Relaxed structures: I4/mmm ZrH2(101) on I-42d CuPN2(100)

7 cells of ZrH2(101) on 2 of CuPN2(100), with [1-2-1] along [011]; the film is strained by +2.4% and −4.2% in the plane and +1.1% along its normal. The learned potential PET-MAD placed the film on the substrate, for up to three pairs of terminations. DFT then relaxed up to 6 Å on each side of the interface, with the rest of the substrate held and the rest of the film rigid, and the same atoms of each slab alone.

The interface (32 Cu, 56 H, 64 N, 32 P and 28 Zr atoms), relaxed in r2SCAN+rVV10:
212
Lattice="4.4501 7.6672 0 -4.45 7.6672 0 0 0 43.2" pbc="T T F"
P 0.564 3.765 6.939
P 0.564 11.432 6.939
N -0.601 2.812 7.562
Cu -0.632 8.522 7.572
Cu 3.818 8.522 7.572
N -0.601 10.479 7.562
N 0.882 5.031 7.976
N -2.887 8.45 7.959
N 1.563 8.45 7.959
N 0.882 12.699 7.976
Cu -1.947 3.93 8.294
Cu -1.947 11.597 8.294
N -1.035 6.768 8.469
N 3.415 6.768 8.469
Cu 0.781 2.259 8.924
Cu 0.781 9.926 8.924
P 0.062 5.788 9.158
P -2.238 7.639 9.184
P 2.212 7.639 9.184
P 0.062 13.455 9.158
N -3.289 6.663 10.038
N 1.161 6.663 10.038
N -0.732 4.751 10.197
N -0.732 12.418 10.197
N -1.463 8.616 10.309
N 2.987 8.616 10.309
N 1.139 2.889 10.685
N 1.139 10.556 10.685
P -0.001 3.833 11.342
P -0.001 11.5 11.342
Cu 0.006 0.046 11.351
Cu -2.168 5.669 11.368
Cu 2.282 5.669 11.368
Cu 0.006 7.713 11.351
P -2.194 9.585 11.364
P 2.256 9.585 11.364
N -1.103 2.889 12.142
N -1.103 10.556 12.142
N 0.736 4.792 12.478
N -2.961 8.626 12.478
N 1.489 8.626 12.478
N 0.736 12.459 12.478
N -1.112 6.709 12.855
N 3.337 6.709 12.855
Cu 0 1.917 13.591
Cu -2.225 3.834 13.591
Cu 2.225 3.834 13.591
P 0 5.75 13.591
P -2.225 7.667 13.591
P 2.225 7.667 13.591
Cu 0 9.584 13.591
P 0 13.418 13.591
N -3.338 6.709 14.327
N 1.112 6.709 14.327
N -0.736 4.792 14.704
N -1.489 8.626 14.704
N 2.961 8.626 14.704
N -0.736 12.459 14.704
N 1.113 2.875 15.08
N 1.112 10.542 15.08
Cu 0 0 15.816
P 0 3.834 15.816
Cu -2.225 5.75 15.816
Cu 2.225 5.75 15.816
Cu 0 7.667 15.816
P -2.225 9.584 15.816
P 2.225 9.584 15.816
P 0 11.501 15.816
N -1.113 2.875 16.552
N -1.113 10.542 16.552
N 0.736 4.792 16.929
N -2.961 8.626 16.929
N 1.489 8.626 16.929
N 0.736 12.459 16.929
N -1.112 6.709 17.305
N 3.337 6.709 17.305
Cu 0 1.917 18.041
Cu -2.225 3.834 18.041
Cu 2.225 3.834 18.041
P 0 5.75 18.041
P -2.225 7.667 18.041
P 2.225 7.667 18.041
Cu 0 9.584 18.041
P 0 13.418 18.041
N -3.338 6.709 18.777
N 1.112 6.709 18.777
N -0.736 4.792 19.154
N -1.489 8.626 19.154
N 2.961 8.626 19.154
N -0.736 12.459 19.154
N 1.123 2.878 19.515
N 1.113 10.556 19.514
Cu -2.312 5.674 20.24
Cu 2.2 5.727 20.248
Cu -4.423 7.692 20.222
Cu 0.057 7.723 20.212
P 0.003 3.823 20.258
P -2.226 9.581 20.267
P 2.225 9.599 20.259
P -0.006 11.489 20.279
N -1.102 2.87 21.019
N -1.105 10.515 21.038
N 0.756 4.741 21.396
N -2.999 8.654 21.377
N 1.452 8.689 21.377
N 0.736 12.379 21.447
N -1.106 6.706 21.53
N 3.349 6.74 21.622
P -0.011 5.819 22.389
P -2.257 7.549 22.359
P 2.226 7.656 22.405
P -0.041 13.45 22.483
Cu -2.211 11.448 22.614
Cu 0.06 1.987 22.687
Cu -2.145 3.829 22.67
Cu -0.025 9.664 22.78
N -3.338 6.672 23.141
N 1.107 6.732 23.119
N -1.427 8.326 23.54
N -0.804 5.074 23.591
N 2.933 8.485 23.616
N -0.875 12.64 23.603
N 1.323 2.756 24.124
P 2.222 9.86 24.266
Cu 2.157 6.118 24.737
P -2.368 9.053 24.698
N 0.613 10.016 24.689
Cu -1.297 6.553 24.828
Zr -0.319 3.752 25.025
Zr -1.048 11.365 25.166
H 1.412 4.878 25.73
H 1.807 7.703 26.05
H 0.039 13.14 26.181
H -1.969 3.625 26.297
H -1.32 6.797 26.42
H 0.445 1.396 26.584
Zr 3.735 7.43 26.787
Zr 1.222 9.692 26.791
H -0.703 10.116 26.816
Zr 0.655 6.33 27.049
Zr -2.103 8.626 27.125
Zr -2.585 5.281 27.167
H -0.623 4.871 27.703
H 2.535 5.993 27.715
H -3.33 7.09 27.709
H -0.04 8.184 27.672
H 3.036 9.162 27.662
H 0.675 11.444 27.743
H -2.608 10.402 27.768
H 3.765 7.457 28.945
H 1.2 9.63 29.017
H -0.048 3.08 29.07
H 0.602 6.368 29.082
H -1.294 11.823 29.102
H -2.589 5.278 29.15
H -1.968 8.566 29.195
Zr 2.522 5.99 29.731
Zr 3.123 9.288 29.701
Zr -2.612 10.431 29.747
Zr -0.658 4.875 29.775
Zr -3.283 7.115 29.804
Zr -0.052 8.214 29.802
Zr 0.584 11.437 29.776
H 0.548 1.289 30.512
H -1.953 3.438 30.516
H 1.23 4.58 30.513
H -1.348 6.747 30.518
H 1.855 7.84 30.504
H -0.71 10.034 30.517
H -0.062 13.295 30.515
H -0.722 4.99 31.903
H 2.456 6.085 31.903
H -3.265 7.18 31.903
H -0.086 8.276 31.903
H 3.092 9.371 31.903
H -2.629 10.466 31.903
H 0.549 11.562 31.903
Zr 0.539 1.358 32.606
Zr -2.004 3.549 32.606
Zr 1.174 4.644 32.606
Zr -1.369 6.835 32.606
Zr 1.81 7.93 32.606
Zr -0.733 10.121 32.606
Zr -0.097 13.407 32.606
H -0.109 3.207 33.393
H -2.652 5.398 33.393
H 0.527 6.493 33.393
H 3.705 7.589 33.393
H -2.016 8.684 33.393
H 1.162 9.779 33.393
H -1.381 11.97 33.393
H 0.482 1.483 34.755
H -2.061 3.674 34.755
H 1.118 4.769 34.755
H -1.425 6.96 34.755
H 1.753 8.055 34.755
H -0.79 10.246 34.755
H -0.154 13.532 34.755
Zr -0.164 3.325 35.449
Zr -2.706 5.516 35.449
Zr 0.472 6.611 35.449
Zr 3.651 7.707 35.449
Zr -2.071 8.802 35.449
Zr 1.108 9.897 35.449
Zr -1.435 12.088 35.449
H -0.804 5.159 36.305
H 2.375 6.255 36.305
H -3.347 7.35 36.305
H -0.168 8.445 36.305
H 3.011 9.54 36.305
H -2.711 10.636 36.305
H 0.468 11.731 36.305

The strained slab of I4/mmm ZrH2(101) alone (56 H and 28 Zr atoms), relaxed in r2SCAN+rVV10:
84
Lattice="4.4501 7.6672 0 -4.45 7.6672 0 0 0 24" pbc="T T F"
H -1.832 3.196 6.873
H 1.346 4.291 6.873
H -1.197 6.482 6.873
H 1.982 7.577 6.873
H -3.74 8.672 6.873
H -0.561 9.768 6.873
H 0.075 13.054 6.873
Zr 0.075 2.834 7.736
Zr -2.468 5.025 7.735
Zr 0.71 6.12 7.736
Zr 3.889 7.215 7.736
Zr -1.833 8.311 7.735
Zr 1.346 9.406 7.736
Zr -1.197 11.597 7.735
H -0.572 4.675 8.435
H 2.607 5.77 8.435
H -3.114 6.865 8.435
H 0.064 7.961 8.435
H 3.243 9.056 8.435
H -2.479 10.151 8.435
H 0.7 11.247 8.435
H 0.024 2.92 9.787
H -2.519 5.11 9.787
H 0.659 6.205 9.787
H 3.838 7.301 9.787
H -1.883 8.396 9.787
H 1.295 9.492 9.787
H -1.248 11.682 9.787
Zr -0.625 4.764 10.571
Zr 2.553 5.86 10.571
Zr -3.168 6.955 10.571
Zr 0.01 8.05 10.571
Zr 3.189 9.146 10.571
Zr -2.533 10.241 10.571
Zr 0.646 11.336 10.571
H 0.629 1.138 11.295
H -1.914 3.329 11.295
H 1.265 4.424 11.295
H -1.278 6.615 11.295
H 1.901 7.71 11.295
H -0.642 9.901 11.295
H -0.007 13.187 11.295
H -0.708 4.907 12.688
H 2.471 6.002 12.688
H -3.251 7.097 12.688
H -0.072 8.193 12.688
H 3.107 9.288 12.688
H -2.615 10.383 12.688
H 0.564 11.479 12.688
Zr 0.553 1.275 13.391
Zr -1.99 3.466 13.391
Zr 1.189 4.561 13.391
Zr -1.354 6.752 13.391
Zr 1.824 7.847 13.391
Zr -0.719 10.038 13.391
Zr -0.083 13.324 13.391
H -0.095 3.124 14.178
H -2.638 5.315 14.178
H 0.541 6.41 14.178
H 3.719 7.505 14.178
H -2.002 8.601 14.178
H 1.176 9.696 14.178
H -1.366 11.887 14.178
H 0.496 1.4 15.54
H -2.047 3.591 15.54
H 1.132 4.686 15.54
H -1.411 6.877 15.54
H 1.768 7.972 15.54
H -0.775 10.163 15.54
H -0.14 13.448 15.54
Zr -0.149 3.242 16.234
Zr -2.692 5.433 16.234
Zr 0.486 6.528 16.234
Zr 3.665 7.623 16.234
Zr -2.056 8.719 16.234
Zr 1.122 9.814 16.234
Zr -1.421 12.005 16.234
H -0.789 5.076 17.09
H 2.389 6.171 17.09
H -3.332 7.267 17.09
H -0.154 8.362 17.09
H 3.025 9.457 17.09
H -2.697 10.553 17.09
H 0.482 11.648 17.09
